Relaxed crystal structures

Mg14CdZnO16 (P4/mmm), relaxed in r2SCAN:
{"group": "P4/mmm", "cell": {"a": 8.503, "c": 4.259}, "sites": [["Mg", "2e", 0, 0.5, 0.5], ["Mg", "4k", 0.2526, 0.2526, 0.5], ["Mg", "4l", 0.2554, 0, 0], ["Mg", "4n", 0.2507, 0.5, 0], ["Cd", "1b", 0, 0, 0.5], ["Zn", "1d", 0.5, 0.5, 0.5], ["O", "1a", 0, 0, 0], ["O", "1c", 0.5, 0.5, 0], ["O", "2f", 0, 0.5, 0], ["O", "4j", 0.2499, 0.2499, 0], ["O", "4m", 0.265, 0, 0.5], ["O", "4o", 0.2495, 0.5, 0.5]]}

ZnBe15O16 (P3m1), relaxed in r2SCAN:
{"group": "P3m1", "cell": {"a": 5.454, "c": 8.875}, "sites": [["Zn", "1a", 0, 0, 0.0076], ["Be", "3d", 0.4975, 0.5025, -0.0035], ["O", "1a", 0, 0, 0.2182], ["O", "3d", 0.4992, 0.5008, 0.1886], ["Be", "1c", "2/3", "1/3", 0.2486], ["Be", "3d", 0.169, 0.831, 0.258], ["O", "1c", "2/3", "1/3", 0.4367], ["O", "3d", 0.1685, 0.8315, 0.4431], ["Be", "1a", 0, 0, 0.5009], ["Be", "3d", 0.5007, 0.4993, 0.501], ["O", "1a", 0, 0, 0.6894], ["O", "3d", 0.5014, 0.4986, 0.6856], ["Be", "1c", "2/3", "1/3", 0.7484], ["Be", "3d", 0.1692, 0.8308, 0.7452], ["O", "1c", "2/3", "1/3", 0.938], ["O", "3d", 0.1822, 0.8178, 0.9287]]}

ZnBe7O8 (P-4m2), relaxed in r2SCAN:
{"group": "P-4m2", "cell": {"a": 2.731, "c": 15.792}, "sites": [["Zn", "1a", 0, 0, 0], ["O", "2g", 0, 0.5, 0.0865], ["Be", "2f", 0.5, 0.5, 0.1448], ["O", "2g", 0, 0.5, 0.7959], ["Be", "2e", 0, 0, 0.2633], ["O", "2g", 0, 0.5, 0.3225], ["Be", "2f", 0.5, 0.5, 0.3817], ["O", "2g", 0, 0.5, 0.5592], ["Be", "1d", 0, 0, 0.5]]}

ZnBe15O16 (P-4m2), relaxed in r2SCAN:
{"group": "P-4m2", "cell": {"a": 2.707, "c": 30.984}, "sites": [["Zn", "1a", 0, 0, 0], ["O", "2g", 0, 0.5, 0.0444], ["Be", "2f", 0.5, 0.5, 0.0743], ["O", "2g", 0, 0.5, 0.8952], ["Be", "2e", 0, 0, 0.1352], ["O", "2g", 0, 0.5, 0.1656], ["Be", "2f", 0.5, 0.5, 0.196], ["O", "2g", 0, 0.5, 0.7736], ["Be", "2e", 0, 0, 0.2568], ["O", "2g", 0, 0.5, 0.2872], ["Be", "2f", 0.5, 0.5, 0.3176], ["O", "2g", 0, 0.5, 0.652], ["Be", "2e", 0, 0, 0.3784], ["O", "2g", 0, 0.5, 0.4088], ["Be", "2f", 0.5, 0.5, 0.4392], ["O", "2g", 0, 0.5, 0.5304], ["Be", "1d", 0, 0, 0.5]]}

ZnBe15O16 (P-4m2), relaxed in r2SCAN:
{"group": "P-4m2", "cell": {"a": 2.707, "c": 61.969}, "sites": [["O", "1a", 0, 0, 0], ["Zn", "2g", 0, 0.5, 0.022], ["O", "2f", 0.5, 0.5, 0.0442], ["Be", "2g", 0, 0.5, 0.9409], ["O", "2e", 0, 0, 0.0744], ["Be", "2g", 0, 0.5, 0.0896], ["O", "2f", 0.5, 0.5, 0.1048], ["Be", "2g", 0, 0.5, 0.88], ["O", "2e", 0, 0, 0.1352], ["Be", "2g", 0, 0.5, 0.1504], ["O", "2f", 0.5, 0.5, 0.1656], ["Be", "2g", 0, 0.5, 0.8192], ["O", "2e", 0, 0, 0.196], ["Be", "2g", 0, 0.5, 0.2112], ["O", "2f", 0.5, 0.5, 0.2264], ["Be", "2g", 0, 0.5, 0.7584], ["O", "2e", 0, 0, 0.2568], ["Be", "2g", 0, 0.5, 0.272], ["O", "2f", 0.5, 0.5, 0.2872], ["Be", "2g", 0, 0.5, 0.6976], ["O", "2e", 0, 0, 0.3176], ["Be", "2g", 0, 0.5, 0.3328], ["O", "2f", 0.5, 0.5, 0.348], ["Be", "2g", 0, 0.5, 0.6368], ["O", "2e", 0, 0, 0.3784], ["Be", "2g", 0, 0.5, 0.3936], ["O", "2f", 0.5, 0.5, 0.4088], ["Be", "2g", 0, 0.5, 0.576], ["O", "2e", 0, 0, 0.4392], ["Be", "2g", 0, 0.5, 0.4544], ["O", "2f", 0.5, 0.5, 0.4696], ["Be", "2g", 0, 0.5, 0.5152], ["O", "1d", 0, 0, 0.5]]}

ZnBe15O16 (P3m1), relaxed in r2SCAN:
{"group": "P3m1", "cell": {"a": 2.717, "c": 35.642}, "sites": [["Zn", "1a", 0, 0, -0.0033], ["O", "1a", 0, 0, 0.0521], ["Be", "1b", "1/3", "2/3", 0.0669], ["O", "1b", "1/3", "2/3", 0.113], ["Be", "1a", 0, 0, 0.128], ["O", "1a", 0, 0, 0.1741], ["Be", "1b", "1/3", "2/3", 0.1892], ["O", "1b", "1/3", "2/3", 0.2352], ["Be", "1a", 0, 0, 0.2503], ["O", "1a", 0, 0, 0.2963], ["Be", "1b", "1/3", "2/3", 0.3114], ["O", "1b", "1/3", "2/3", 0.3574], ["Be", "1a", 0, 0, 0.3725], ["O", "1a", 0, 0, 0.4185], ["Be", "1b", "1/3", "2/3", 0.4336], ["O", "1b", "1/3", "2/3", 0.4797], ["Be", "1a", 0, 0, 0.4948], ["O", "1a", 0, 0, 0.5408], ["Be", "1b", "1/3", "2/3", 0.5559], ["O", "1b", "1/3", "2/3", 0.6019], ["Be", "1a", 0, 0, 0.617], ["O", "1a", 0, 0, 0.6631], ["Be", "1b", "1/3", "2/3", 0.6782], ["O", "1b", "1/3", "2/3", 0.7242], ["Be", "1a", 0, 0, 0.7393], ["O", "1a", 0, 0, 0.7853], ["Be", "1b", "1/3", "2/3", 0.8004], ["O", "1b", "1/3", "2/3", 0.8464], ["Be", "1a", 0, 0, 0.8616], ["O", "1a", 0, 0, 0.9076], ["Be", "1b", "1/3", "2/3", 0.9225], ["O", "1b", "1/3", "2/3", 0.9681]]}

ZnBe15O16 (R3m), relaxed in r2SCAN:
{"group": "R3m", "cell": {"a": 2.71, "c": 107.237}, "sites": [["Zn", "3a", 0, 0, -0.0001], ["O", "3a", 0, 0, 0.0182], ["Be", "3a", 0, 0, 0.6898], ["O", "3a", 0, 0, 0.7051], ["Be", "3a", 0, 0, 0.3769], ["O", "3a", 0, 0, 0.3922], ["Be", "3a", 0, 0, 0.064], ["O", "3a", 0, 0, 0.0792], ["Be", "3a", 0, 0, 0.751], ["O", "3a", 0, 0, 0.7663], ["Be", "3a", 0, 0, 0.4381], ["O", "3a", 0, 0, 0.4533], ["Be", "3a", 0, 0, 0.1251], ["O", "3a", 0, 0, 0.1404], ["Be", "3a", 0, 0, 0.8122], ["O", "3a", 0, 0, 0.8274], ["Be", "3a", 0, 0, 0.4992], ["O", "3a", 0, 0, 0.5145], ["Be", "3a", 0, 0, 0.1863], ["O", "3a", 0, 0, 0.2015], ["Be", "3a", 0, 0, 0.8733], ["O", "3a", 0, 0, 0.8886], ["Be", "3a", 0, 0, 0.5604], ["O", "3a", 0, 0, 0.5756], ["Be", "3a", 0, 0, 0.2474], ["O", "3a", 0, 0, 0.2626], ["Be", "3a", 0, 0, 0.9345], ["O", "3a", 0, 0, 0.9497], ["Be", "3a", 0, 0, 0.6215], ["O", "3a", 0, 0, 0.6368], ["Be", "3a", 0, 0, 0.3085], ["O", "3a", 0, 0, 0.3236]]}
